Relaxed point defects in Sc4Ti3O12 (P-1)

Each is one defect in a periodic cell, named by the atoms that it adds and removes. Nearby atoms may have rearranged, and its site needn't be the most stable one. Unless it was free, the lattice is the bulk crystal's, which may come from another functional.

One interstitial N atom (NO72Sc24Ti18, charge +3), loosely relaxed in HSE06:
115
Lattice="-6.7782 5.9592 0.0041 2.0635 2.3212 -11.6603 -10.8442 -5.9591 0.0344" pbc="T T T"
O -9.431 -2.69 -11.202
O -7.401 -1.208 -11.188
O -4.49 3.203 -11.199
O -10.336 3.261 -11.174
O -2.461 4.731 -11.214
O -8.312 4.775 -11.194
Sc -0.495 3.999 -11.066
Sc -6.352 4.095 -11.061
Sc -12.236 4.036 -11.016
Ti -10.408 1.14 -10.657
Ti -4.373 1.2 -10.7
O -0.493 1.586 -10.56
Ti -5.365 7.176 -10.639
O -12.26 1.548 -10.503
O -6.372 1.469 -10.437
O -10.137 -0.481 -9.761
O -5.175 5.471 -9.803
O -4.287 -0.436 -9.728
Sc -8.344 -1.782 -9.5
Sc -9.277 4.226 -9.508
Sc -3.399 4.188 -9.51
O -14.984 1.999 -9.285
O -9.163 2.019 -9.216
O -3.333 2.002 -9.174
O -7.112 3.629 -9.082
O -1.208 3.643 -9.091
O -6.17 -2.323 -9.032
Ti -7.389 1.751 -8.956
Ti -1.309 1.78 -8.67
Ti -13.153 1.754 -8.603
O -13.476 -0.207 -8.198
O -7.57 -0.157 -8.229
O -8.518 5.781 -8.236
O -11.43 1.308 -8.061
O 0.365 1.31 -8.137
Sc -5.297 -0.798 -7.937
Sc -11.157 -0.747 -7.928
Sc -6.17 5.208 -7.949
O -5.738 1.5 -7.763
O -9.348 -1.925 -7.655
O -10.28 4.027 -7.652
O -4.398 4.058 -7.669
Sc -3.871 2.235 -6.996
Sc -9.085 -3.788 -6.876
Sc -10.087 2.142 -6.883
O -1.871 2.137 -6.885
O -13.765 2.046 -6.836
O -7.641 2.051 -6.774
N -6.441 1.361 -6.583
Ti -9.184 5.255 -6.508
Ti -8.258 -0.783 -6.441
Ti -14.143 -0.697 -6.434
O -4.038 0.204 -6.362
O -9.847 0.166 -6.287
O -4.943 6.11 -6.288
O -6.267 -1.403 -6.241
O -12.146 -1.264 -6.198
O -7.231 4.735 -6.241
O -5.786 2.165 -5.627
O -8.37 -2.386 -5.378
O -9.249 3.565 -5.429
O -3.397 3.573 -5.426
O -10.615 -3.804 -5.299
O -11.521 2.13 -5.337
Ti -6.407 -2.976 -5.172
Ti -12.226 -2.876 -5.14
Ti -7.395 3.222 -5.047
O -1.841 0.179 -4.784
Sc -5.576 0.047 -4.737
Sc -11.445 0.122 -4.672
O -7.675 0.12 -4.709
O -13.563 0.192 -4.719
Sc -6.486 6.125 -4.721
O -5.275 -1.751 -3.962
O -6.144 4.194 -4.013
O -11.141 -1.731 -3.932
Sc -9.367 -2.936 -3.661
O -4.168 1.042 -3.661
Sc -10.286 3.023 -3.661
Sc -4.242 3.089 -3.606
O -15.892 0.967 -3.508
O -9.988 0.984 -3.539
O -7.061 -3.462 -3.385
O -7.975 2.545 -3.389
O -2.097 2.525 -3.418
Ti -2.461 0.526 -3.06
Ti -8.303 0.489 -2.994
Ti -14.176 0.56 -2.978
O -8.481 -1.36 -2.556
O -9.405 4.63 -2.599
O -14.323 -1.326 -2.498
O -0.576 0.303 -2.391
O -12.286 0.31 -2.324
O -6.434 0.304 -2.316
Sc -12.174 -1.856 -2.097
Sc -6.305 -1.882 -2.135
Sc -7.196 4.122 -2.113
O -5.417 2.821 -1.865
O -10.399 -3.154 -1.827
O -11.296 2.793 -1.838
O -3.371 0.775 -1.164
O -9.22 0.701 -1.05
O -15.087 0.758 -1.07
Ti -10.195 -4.84 -0.981
Ti -11.101 1.105 -0.959
Ti -5.233 1.15 -1.008
Sc -15.107 -1.707 -0.554
Sc -9.231 -1.74 -0.622
Sc -3.319 -1.722 -0.637
O -8.158 3.537 -0.452
O -13.144 -2.431 -0.394
O -7.242 -2.398 -0.408
O -11.114 -0.961 -0.365
O -5.188 -0.952 -0.391
O -6.15 5.021 -0.424

One interstitial N atom (NO72Sc24Ti18, charge +2, atomic moments summing to 0.8 μB), loosely relaxed in HSE06:
115
Lattice="-6.7782 5.9592 0.0041 2.0635 2.3212 -11.6603 -10.8442 -5.9591 0.0344" pbc="T T T"
O -9.427 -2.698 -11.23
O -7.389 -1.224 -11.238
O -4.468 3.242 -11.229
O -10.337 3.269 -11.201
O -8.301 4.748 -11.158
O -2.436 4.751 -11.21
Sc -0.481 4.015 -11.058
Sc -12.221 4.039 -11.027
Sc -6.325 4.095 -10.971
Ti -4.388 1.185 -10.687
Ti -10.336 1.165 -10.628
O -6.373 1.535 -10.575
Ti -5.377 7.148 -10.623
O -12.202 1.553 -10.509
O -0.473 1.576 -10.534
O -10.153 -0.491 -9.783
O -4.261 -0.485 -9.783
O -5.173 5.451 -9.766
Sc -8.356 -1.83 -9.592
Sc -9.24 4.165 -9.457
Sc -3.365 4.161 -9.511
O -14.969 1.967 -9.305
O -9.109 2.004 -9.259
O -3.223 1.959 -9.327
O -6.161 -2.324 -9.063
O -1.221 3.631 -9.082
O -7.067 3.6 -9.033
Ti -7.181 1.684 -8.906
Ti -13.137 1.788 -8.616
Ti -1.371 1.769 -8.611
O -7.599 -0.239 -8.409
O -13.456 -0.209 -8.201
O -8.485 5.717 -8.153
O -11.431 1.322 -8.06
O -5.575 1.327 -8.071
O 0.338 1.278 -8.109
Sc -11.229 -0.73 -7.973
Sc -5.293 -0.731 -7.941
Sc -6.185 5.181 -7.911
O -9.421 -2.027 -7.791
O -4.382 4.024 -7.68
O -10.287 4.014 -7.625
Sc -9.105 -3.858 -6.885
O -13.769 2.128 -6.865
O -1.993 2.126 -6.885
Sc -10.067 2.16 -6.888
Sc -4.108 2.187 -6.903
O -7.809 2.012 -6.775
Ti -8.353 -0.946 -6.693
Ti -14.123 -0.742 -6.443
Ti -9.149 5.18 -6.42
O -9.888 0.078 -6.349
O -4.024 0.148 -6.282
O -4.93 6.085 -6.285
O -12.144 -1.283 -6.225
O -6.35 -1.287 -6.209
N -7.581 0.841 -6.205
O -7.168 4.621 -6.181
O -8.413 -2.353 -5.423
O -9.211 3.533 -5.364
O -3.356 3.627 -5.406
O -10.63 -3.814 -5.328
O -11.529 2.149 -5.341
O -5.547 2.276 -5.301
Ti -6.39 -2.916 -5.181
Ti -1.411 3.065 -5.192
O -7.518 0.923 -4.887
Ti -7.208 3.109 -4.941
O -13.538 0.217 -4.754
O -1.814 0.168 -4.759
Sc -11.425 0.119 -4.728
Sc -5.452 0.17 -4.724
Sc -6.481 6.11 -4.728
O -11.149 -1.719 -3.955
O -5.257 -1.708 -3.985
O -6.168 4.274 -3.877
Sc -9.375 -2.904 -3.694
Sc -10.262 3.051 -3.66
Sc -4.309 3.057 -3.673
O -9.932 0.974 -3.613
O -15.887 0.996 -3.526
O -4.122 1.002 -3.528
O -7.075 -3.41 -3.438
O -2.083 2.522 -3.438
O -7.983 2.591 -3.202
Ti -14.175 0.548 -3.024
Ti -2.414 0.527 -3.001
Ti -8.374 0.646 -2.714
O -14.32 -1.311 -2.553
O -8.482 -1.273 -2.616
O -9.408 4.653 -2.542
O -6.449 0.322 -2.395
O -0.563 0.337 -2.353
O -12.295 0.345 -2.328
Sc -6.311 -1.836 -2.167
Sc -12.178 -1.847 -2.125
Sc -7.193 4.151 -2.048
O -10.376 -3.145 -1.858
O -5.389 2.817 -1.851
O -11.294 2.789 -1.834
O -15.068 0.736 -1.088
O -9.175 0.802 -1.072
O -3.337 0.773 -1.107
Ti -10.168 -4.849 -1
Ti -5.203 1.163 -1.009
Ti -11.174 1.128 -0.94
Sc -9.219 -1.782 -0.658
Sc -15.062 -1.687 -0.572
Sc -3.332 -1.724 -0.585
O -7.248 -2.432 -0.463
O -13.109 -2.424 -0.425
O -11.07 -0.92 -0.407
O -5.221 -0.949 -0.44
O -8.155 3.54 -0.393
O -6.12 5.019 -0.408

One interstitial N atom (NO72Sc24Ti18, charge +1), loosely relaxed in HSE06:
115
Lattice="-6.7782 5.9592 0.0041 2.0635 2.3212 -11.6603 -10.8442 -5.9591 0.0344" pbc="T T T"
O -9.421 -2.69 -11.21
O -7.392 -1.214 -11.225
O -4.47 3.243 -11.214
O -10.324 3.278 -11.182
O -8.296 4.757 -11.173
O -2.434 4.754 -11.213
Sc -0.478 4.022 -11.065
Sc -12.224 4.039 -11.027
Sc -6.332 4.087 -10.995
Ti -4.391 1.196 -10.679
Ti -10.331 1.185 -10.61
O -6.394 1.548 -10.572
Ti -5.365 7.162 -10.634
O -12.202 1.56 -10.522
O -0.462 1.573 -10.548
O -10.13 -0.478 -9.783
O -4.276 -0.469 -9.782
O -5.168 5.464 -9.787
Sc -8.333 -1.802 -9.54
Sc -9.236 4.176 -9.462
Sc -3.357 4.166 -9.515
O -14.976 1.975 -9.294
O -3.204 1.981 -9.343
O -9.108 2.024 -9.2
O -6.166 -2.329 -9.066
O -1.19 3.641 -9.084
O -7.074 3.624 -9.031
Ti -7.169 1.682 -8.893
Ti -13.117 1.77 -8.613
Ti -1.372 1.785 -8.618
O -7.553 -0.192 -8.39
O -13.442 -0.217 -8.231
O -8.501 5.755 -8.196
O -11.407 1.328 -8.074
O 0.332 1.298 -8.106
O -5.549 1.405 -8.097
Sc -11.159 -0.73 -7.958
Sc -5.323 -0.704 -7.954
Sc -6.178 5.206 -7.945
O -9.372 -1.981 -7.742
O -4.381 4.054 -7.684
O -10.282 4.036 -7.645
Sc -9.082 -3.822 -6.914
O -13.758 2.009 -6.865
O -2.019 2.14 -6.884
Sc -10.004 2.163 -6.894
Sc -4.125 2.23 -6.875
Ti -8.293 -0.88 -6.533
Ti -14.119 -0.688 -6.456
O -7.813 1.912 -6.499
Ti -9.185 5.231 -6.46
O -6.269 -1.475 -6.287
O -9.889 0.111 -6.34
O -4.057 0.18 -6.32
O -4.933 6.106 -6.29
O -12.148 -1.269 -6.232
O -7.181 4.687 -6.223
N -7.259 0.717 -6.105
O -8.372 -2.453 -5.403
O -11.498 2.145 -5.355
O -9.242 3.618 -5.397
O -3.379 3.67 -5.401
O -10.648 -3.782 -5.34
O -5.592 2.295 -5.239
Ti -13.17 2.975 -5.179
Ti -1.428 3.083 -5.196
Ti -7.216 3.201 -5.016
Sc -11.407 0.13 -4.75
Sc -5.544 0.146 -4.808
O -7.713 0.193 -4.832
O -1.824 0.205 -4.777
O -13.521 0.256 -4.743
Sc -6.486 6.151 -4.748
O -5.289 -1.717 -3.986
O -11.163 -1.708 -3.949
O -6.167 4.338 -3.888
Sc -9.383 -2.905 -3.691
Sc -10.291 3.07 -3.697
Sc -4.338 3.057 -3.668
O -9.995 1.009 -3.565
O -4.155 0.975 -3.56
O -15.897 1.006 -3.532
O -7.064 -3.436 -3.369
O -7.93 2.519 -3.369
O -2.11 2.528 -3.441
Ti -2.451 0.538 -3.034
Ti -14.181 0.571 -3.006
Ti -8.37 0.613 -2.803
O -8.501 -1.289 -2.613
O -9.377 4.626 -2.575
O -14.328 -1.31 -2.547
O -12.319 0.34 -2.278
O -6.471 0.327 -2.307
O -0.59 0.349 -2.335
Sc -6.31 -1.84 -2.161
Sc -12.194 -1.837 -2.118
Sc -7.207 4.145 -2.087
O -5.405 2.818 -1.857
O -10.394 -3.14 -1.849
O -11.293 2.807 -1.838
O -15.083 0.744 -1.086
O -9.176 0.803 -1.104
O -3.348 0.761 -1.119
Ti -10.192 -4.843 -0.992
Ti -11.15 1.14 -0.953
Ti -5.222 1.152 -1.01
Sc -9.226 -1.775 -0.65
Sc -15.067 -1.686 -0.579
Sc -3.321 -1.718 -0.604
O -7.254 -2.42 -0.456
O -13.113 -2.422 -0.419
O -5.213 -0.958 -0.418
O -11.073 -0.92 -0.378
O -8.153 3.527 -0.426
O -6.132 5.02 -0.427

One interstitial N atom (NO72Sc24Ti18, atomic moments summing to 0.7 μB), loosely relaxed in HSE06:
115
Lattice="-6.7782 5.9592 0.0041 2.0635 2.3212 -11.6603 -10.8442 -5.9591 0.0344" pbc="T T T"
O -9.394 -2.695 -11.216
O -7.396 -1.166 -11.204
O -10.31 3.281 -11.204
O -4.439 3.282 -11.213
O -2.406 4.739 -11.205
O -8.284 4.777 -11.183
Sc -0.452 4.005 -11.052
Sc -12.193 4.104 -11.073
Sc -6.343 4.032 -11.027
Ti -5.352 7.155 -10.681
Ti -10.261 1.174 -10.642
Ti -4.447 1.231 -10.628
O -12.191 1.55 -10.601
O -6.328 1.595 -10.529
O -0.454 1.604 -10.548
O -10.091 -0.494 -9.781
O -4.224 -0.444 -9.791
O -5.161 5.492 -9.795
Sc -8.303 -1.783 -9.502
Sc -9.231 4.192 -9.501
Sc -3.358 4.208 -9.504
O -14.916 2.005 -9.348
O -9.055 2.004 -9.342
O -3.22 2.038 -9.283
O -6.114 -2.292 -9.148
O -1.189 3.683 -9.063
O -7.06 3.665 -9.048
Ti -13.041 1.742 -8.911
Ti -7.234 1.794 -8.609
Ti -1.365 1.807 -8.617
O -7.572 -0.199 -8.238
O -13.486 -0.102 -8.216
O -11.362 1.328 -8.161
O -8.478 5.788 -8.214
O -5.522 1.346 -8.091
O 0.365 1.359 -8.107
Sc -5.274 -0.71 -7.959
Sc -11.117 -0.713 -7.934
Sc -6.189 5.249 -7.949
O -9.342 -1.933 -7.66
O -10.271 4.042 -7.678
O -4.368 4.076 -7.682
N -13.443 2.416 -7.008
O -7.895 2.098 -6.871
O -1.958 2.148 -6.883
Sc -10.01 2.187 -6.885
Sc -4.081 2.202 -6.928
Sc -9.174 -3.773 -6.807
Ti -8.243 -0.7 -6.467
Ti -9.172 5.224 -6.463
Ti -14.158 -0.684 -6.43
O -9.894 0.163 -6.292
O -3.989 0.19 -6.309
O -5.015 6.067 -6.286
O -12.167 -1.242 -6.24
O -6.261 -1.126 -6.21
O -13.868 1.503 -6.165
O -7.202 4.649 -6.243
O -8.329 -2.311 -5.399
O -5.665 2.18 -5.363
O -9.283 3.609 -5.396
O -3.398 3.583 -5.435
O -10.625 -3.782 -5.318
O -11.504 2.17 -5.295
Ti -12.269 -2.853 -5.154
Ti -7.297 3.052 -5.183
Ti -6.337 -2.806 -5.146
O -1.812 0.188 -4.773
Sc -11.458 0.14 -4.685
O -7.7 0.241 -4.746
Sc -5.576 0.19 -4.71
Sc -6.494 6.091 -4.707
O -13.549 -0.076 -4.561
O -11.124 -1.712 -3.96
O -6.185 4.238 -3.965
O -5.257 -1.681 -3.95
Sc -9.333 -2.907 -3.667
Sc -10.254 3.043 -3.67
Sc -4.386 3.078 -3.697
O -4.126 1.031 -3.564
O -15.88 0.998 -3.547
O -10.026 0.985 -3.514
O -2.073 2.537 -3.453
O -7.041 -3.462 -3.379
O -7.977 2.527 -3.411
Ti -2.431 0.54 -3.036
Ti -14.181 0.551 -2.963
Ti -8.306 0.55 -3.017
O -8.462 -1.325 -2.569
O -9.381 4.637 -2.571
O -14.378 -1.364 -2.478
O -0.565 0.331 -2.376
O -12.311 0.317 -2.278
O -6.432 0.32 -2.342
Sc -12.193 -1.863 -2.125
Sc -6.298 -1.85 -2.135
Sc -7.211 4.109 -2.145
O -10.381 -3.139 -1.853
O -5.436 2.785 -1.857
O -11.288 2.816 -1.832
O -9.208 0.747 -1.08
O -3.33 0.748 -1.12
O -15.082 0.8 -1.088
Ti -10.178 -4.81 -0.994
Ti -11.091 1.138 -0.986
Ti -5.216 1.116 -1.001
Sc -15.086 -1.777 -0.607
Sc -9.19 -1.673 -0.6
Sc -3.325 -1.691 -0.599
O -6.118 5.014 -0.459
O -13.093 -2.474 -0.424
O -7.241 -2.388 -0.435
O -11.094 -0.953 -0.401
O -5.219 -0.929 -0.409
O -8.148 3.54 -0.439

One interstitial N atom (NO72Sc24Ti18, charge -1), loosely relaxed in HSE06:
115
Lattice="-6.7782 5.9592 0.0041 2.0635 2.3212 -11.6603 -10.8442 -5.9591 0.0344" pbc="T T T"
O -9.399 -2.686 -11.241
O -7.399 -1.163 -11.203
O -10.307 3.299 -11.191
O -4.435 3.281 -11.226
O -2.407 4.739 -11.202
O -8.276 4.78 -11.18
Sc -0.454 4.002 -11.052
Sc -12.198 4.097 -11.063
Sc -6.337 4.03 -11.028
Ti -5.339 7.16 -10.692
Ti -10.298 1.173 -10.601
Ti -4.429 1.234 -10.635
O -12.194 1.576 -10.59
O -0.445 1.603 -10.554
O -6.316 1.599 -10.526
O -10.086 -0.508 -9.784
O -4.22 -0.438 -9.79
O -5.159 5.485 -9.804
Sc -8.301 -1.787 -9.503
Sc -9.223 4.197 -9.499
Sc -3.35 4.204 -9.497
O -14.925 1.994 -9.416
O -9.043 2.016 -9.344
O -3.212 2.039 -9.292
O -6.124 -2.269 -9.139
O -1.186 3.684 -9.064
O -7.053 3.669 -9.048
Ti -13.051 1.771 -8.802
Ti -7.232 1.795 -8.609
Ti -1.326 1.802 -8.6
O -7.574 -0.19 -8.25
O -13.49 -0.097 -8.193
O -11.317 1.305 -8.211
O -8.469 5.793 -8.214
O -5.521 1.352 -8.079
O 0.389 1.368 -8.095
Sc -5.276 -0.702 -7.962
Sc -11.107 -0.725 -7.931
Sc -6.175 5.252 -7.949
O -9.352 -1.92 -7.66
O -10.269 4.043 -7.682
O -4.359 4.074 -7.682
N -13.597 2.476 -7.055
O -7.897 2.101 -6.872
O -1.95 2.149 -6.881
Sc -10.011 2.184 -6.892
Sc -4.071 2.209 -6.922
Sc -9.015 -3.768 -6.832
Ti -8.248 -0.711 -6.475
Ti -9.17 5.22 -6.462
Ti -14.151 -0.664 -6.405
O -9.892 0.167 -6.292
O -3.985 0.189 -6.308
O -7.207 4.641 -6.251
O -5.03 6.04 -6.286
O -12.159 -1.242 -6.232
O -6.266 -1.124 -6.222
O -13.887 1.472 -6.113
O -8.356 -2.273 -5.361
O -5.666 2.176 -5.36
O -9.284 3.611 -5.396
O -3.395 3.58 -5.43
O -10.611 -3.775 -5.306
O -11.493 2.163 -5.32
Ti -6.362 -2.843 -5.227
Ti -7.295 3.046 -5.181
Ti -12.242 -2.858 -5.146
O -1.809 0.192 -4.779
Sc -11.466 0.144 -4.696
Sc -5.578 0.175 -4.705
O -7.697 0.253 -4.75
Sc -6.49 6.097 -4.734
O -13.553 -0.107 -4.527
O -5.269 -1.7 -3.967
O -6.185 4.242 -3.97
O -11.128 -1.702 -3.946
Sc -9.343 -2.918 -3.669
Sc -10.278 3.042 -3.682
Sc -4.378 3.083 -3.693
O -4.128 1.033 -3.566
O -15.9 0.979 -3.525
O -10.028 0.982 -3.523
O -7.051 -3.484 -3.39
O -7.978 2.525 -3.411
O -2.071 2.537 -3.444
Ti -8.31 0.546 -3.027
Ti -2.429 0.542 -3.038
Ti -14.188 0.559 -2.952
O -8.466 -1.328 -2.571
O -9.391 4.636 -2.581
O -14.383 -1.369 -2.453
O -6.431 0.309 -2.354
O -0.582 0.335 -2.374
O -12.315 0.319 -2.261
Sc -6.307 -1.872 -2.155
Sc -7.213 4.11 -2.154
Sc -12.201 -1.854 -2.109
O -5.442 2.779 -1.858
O -10.389 -3.133 -1.848
O -11.288 2.808 -1.833
O -9.213 0.736 -1.077
O -15.081 0.809 -1.083
O -3.328 0.753 -1.125
Ti -10.181 -4.806 -1.005
Ti -11.099 1.126 -0.97
Ti -5.217 1.115 -1.013
Sc -15.082 -1.766 -0.577
Sc -9.195 -1.663 -0.594
Sc -3.321 -1.7 -0.605
O -8.148 3.525 -0.457
O -6.122 5.015 -0.486
O -13.099 -2.471 -0.408
O -7.244 -2.393 -0.44
O -11.104 -0.95 -0.381
O -5.214 -0.935 -0.42

One interstitial N atom (NO72Sc24Ti18, charge -2, atomic moments summing to 0.8 μB), relaxed in HSE06:
115
Lattice="-6.7782 5.9592 0.0041 2.0635 2.3212 -11.6603 -10.8442 -5.9591 0.0344" pbc="T T T"
O -9.284 -2.799 -11.251
O -4.492 3.257 -11.298
O -10.219 3.427 -11.269
O -2.326 4.375 -11.28
O -7.391 -1.164 -11.204
O -8.211 4.875 -11.188
Sc -0.389 3.821 -11.003
Sc -12.169 4.088 -11.029
Sc -6.315 4.119 -11.017
Ti -4.466 1.285 -10.651
O -12.034 1.772 -10.732
Ti -4.887 7.174 -10.725
Ti -10.282 1.178 -10.642
O -6.369 1.598 -10.503
O -0.605 1.681 -10.458
N -13.96 0.61 -10.199
O -10.129 -0.51 -9.775
O -4.275 -0.43 -9.787
O -5.201 5.482 -9.736
Sc -8.344 -1.703 -9.465
Sc -9.228 4.242 -9.53
Sc -3.349 4.311 -9.487
O -9.109 2.025 -9.331
O -3.291 2.08 -9.288
O -6.208 -2.318 -9.11
O -7.099 3.686 -9.054
O -15.229 2.227 -9.007
O -1.203 3.712 -9.002
Ti -13.214 1.728 -8.744
Ti -1.362 1.811 -8.704
Ti -7.25 1.819 -8.615
O -7.601 -0.162 -8.214
O -11.461 1.349 -8.179
O -8.552 5.796 -8.215
O -5.57 1.344 -8.061
Sc -5.312 -0.72 -7.972
O -13.468 -0.21 -7.993
O 0.227 1.33 -7.957
Sc -11.193 -0.683 -7.896
Sc -6.201 5.263 -7.931
O -10.307 4.051 -7.71
O -4.444 4.061 -7.665
O -9.419 -1.811 -7.602
Sc -9.099 -3.717 -6.933
O -7.919 2.127 -6.873
Sc -10.054 2.207 -6.929
Sc -4.115 2.218 -6.928
O -13.778 2.139 -6.848
O -2.054 2.155 -6.841
Ti -9.204 5.244 -6.475
Ti -8.309 -0.687 -6.445
O -6.31 -1.272 -6.254
Ti -14.192 -0.712 -6.339
O -9.941 0.226 -6.267
O -4.059 0.161 -6.304
O -4.966 6.157 -6.262
O -12.144 -1.301 -6.157
O -7.208 4.663 -6.239
O -8.415 -2.302 -5.389
O -11.555 2.157 -5.353
O -9.312 3.612 -5.419
O -3.457 3.619 -5.368
O -10.647 -3.783 -5.278
Ti -6.434 -2.927 -5.254
O -5.681 2.153 -5.346
Ti -7.303 3.043 -5.196
Ti -1.458 3.033 -5.224
O -7.71 0.211 -4.762
O -1.848 0.197 -4.811
Sc -11.485 0.136 -4.667
Sc -5.596 0.13 -4.726
O -13.586 0.202 -4.718
Sc -6.514 6.114 -4.729
O -5.276 -1.715 -3.982
O -6.165 4.248 -3.982
O -11.176 -1.704 -3.901
Sc -9.41 -2.898 -3.686
Sc -4.405 3.034 -3.659
Sc -10.305 3.067 -3.704
O -7.087 -3.436 -3.473
O -10.041 1.017 -3.512
O -4.2 0.975 -3.495
O -15.956 0.982 -3.44
O -7.932 2.503 -3.441
O -2.148 2.508 -3.437
Ti -8.322 0.543 -3.006
Ti -2.429 0.523 -3.026
Ti -14.207 0.548 -2.933
O -8.522 -1.326 -2.576
O -9.336 4.572 -2.609
O -14.374 -1.317 -2.477
O -6.476 0.258 -2.371
O -0.609 0.356 -2.444
O -12.327 0.336 -2.345
Sc -6.33 -1.88 -2.178
Sc -7.193 4.138 -2.188
Sc -12.229 -1.869 -2.113
O -11.314 2.838 -1.853
O -10.422 -3.115 -1.849
O -5.414 2.742 -1.822
O -3.21 0.61 -1.169
O -14.951 1.062 -1.177
Ti -10.081 -4.784 -1.09
O -9.186 0.8 -1.091
Ti -5.161 0.999 -1.052
Ti -11.08 1.183 -1.039
O -5.921 5.147 -0.749
Sc -9.207 -1.674 -0.587
Sc -3.238 -1.609 -0.569
Sc -15.059 -1.991 -0.479
O -13.099 -2.58 -0.415
O -7.243 -2.326 -0.429
O -11.125 -0.935 -0.432
O -5.185 -0.927 -0.432
O -8.007 3.686 -0.387

One interstitial N atom (NO72Sc24Ti18, charge -3), relaxed in HSE06:
115
Lattice="-6.7782 5.9592 0.0041 2.0635 2.3212 -11.6603 -10.8442 -5.9591 0.0344" pbc="T T T"
O -4.486 3.279 -11.295
O -10.188 3.483 -11.319
O -2.31 4.378 -11.26
O -9.256 -2.815 -11.224
O -7.38 -1.158 -11.198
O -8.191 4.908 -11.157
Sc -0.379 3.818 -10.997
Sc -12.15 4.086 -11.034
Sc -6.337 4.096 -11.008
O -11.934 1.808 -10.706
Ti -4.807 7.102 -10.673
Ti -10.244 1.147 -10.646
Ti -4.443 1.302 -10.645
O -6.361 1.613 -10.507
O -0.664 1.706 -10.463
N -13.977 0.563 -10.247
O -10.115 -0.534 -9.771
O -4.283 -0.437 -9.787
O -5.324 5.449 -9.726
Sc -8.328 -1.731 -9.464
Sc -9.23 4.247 -9.537
Sc -3.403 4.491 -9.503
O -9.111 2.021 -9.348
O -3.305 2.045 -9.276
O -6.212 -2.342 -9.128
O -15.198 2.198 -8.983
O -7.132 3.664 -9.029
O -1.195 3.722 -8.986
Ti -13.219 1.667 -8.828
Ti -1.38 1.847 -8.719
Ti -7.257 1.813 -8.612
O -7.601 -0.177 -8.22
O -11.466 1.326 -8.168
O -8.547 5.784 -8.198
O -5.584 1.336 -8.055
Sc -5.322 -0.734 -7.984
O -13.456 -0.191 -7.958
O 0.214 1.347 -7.96
Sc -11.184 -0.691 -7.883
Sc -6.25 5.274 -7.921
O -10.319 4.041 -7.716
O -4.45 4.081 -7.674
O -9.409 -1.822 -7.602
Sc -4.12 2.232 -6.952
Sc -9.099 -3.726 -6.925
O -7.94 2.104 -6.869
Sc -10.077 2.199 -6.929
O -13.78 2.142 -6.829
O -2.067 2.159 -6.834
Ti -9.215 5.24 -6.476
Ti -8.306 -0.688 -6.443
O -6.312 -1.277 -6.259
Ti -14.202 -0.708 -6.327
O -9.941 0.216 -6.259
O -4.066 0.161 -6.319
O -4.981 6.156 -6.257
O -7.217 4.649 -6.225
O -12.141 -1.309 -6.146
O -8.424 -2.295 -5.381
O -5.689 2.154 -5.361
O -9.322 3.608 -5.421
O -3.472 3.623 -5.371
O -10.654 -3.786 -5.274
Ti -6.447 -2.942 -5.272
O -11.553 2.153 -5.343
Ti -7.309 3.032 -5.195
Ti -1.466 3.026 -5.228
O -7.706 0.21 -4.761
O -1.856 0.199 -4.821
Sc -11.486 0.133 -4.655
Sc -5.592 0.131 -4.737
O -13.585 0.204 -4.721
Sc -6.527 6.11 -4.72
O -5.268 -1.703 -3.98
O -6.163 4.244 -3.98
O -11.165 -1.705 -3.894
Sc -9.413 -2.901 -3.679
Sc -10.309 3.07 -3.706
Sc -4.402 3.043 -3.648
O -7.083 -3.436 -3.47
O -15.943 0.978 -3.467
O -10.042 1.019 -3.502
O -4.196 0.985 -3.524
O -7.933 2.5 -3.445
O -2.153 2.517 -3.443
Ti -8.311 0.546 -2.997
Ti -2.438 0.521 -3.025
Ti -14.218 0.551 -2.931
O -8.516 -1.326 -2.576
O -9.335 4.579 -2.614
O -14.358 -1.305 -2.489
O -0.618 0.382 -2.468
O -12.314 0.335 -2.366
O -6.474 0.269 -2.366
Sc -6.321 -1.87 -2.179
Sc -7.192 4.147 -2.18
Sc -12.226 -1.877 -2.114
O -11.303 2.851 -1.853
O -10.412 -3.127 -1.848
O -5.395 2.745 -1.81
O -3.204 0.624 -1.176
O -14.949 1.048 -1.17
Ti -10.096 -4.806 -1.061
O -9.178 0.807 -1.1
Ti -11.081 1.175 -1.082
Ti -5.158 1.027 -1.021
O -5.926 5.156 -0.835
Sc -9.193 -1.685 -0.589
Sc -3.22 -1.611 -0.556
O -11.108 -0.934 -0.452
O -13.089 -2.584 -0.415
O -7.234 -2.327 -0.435
Sc -15.059 -1.931 -0.429
O -5.181 -0.918 -0.427
O -7.996 3.666 -0.396
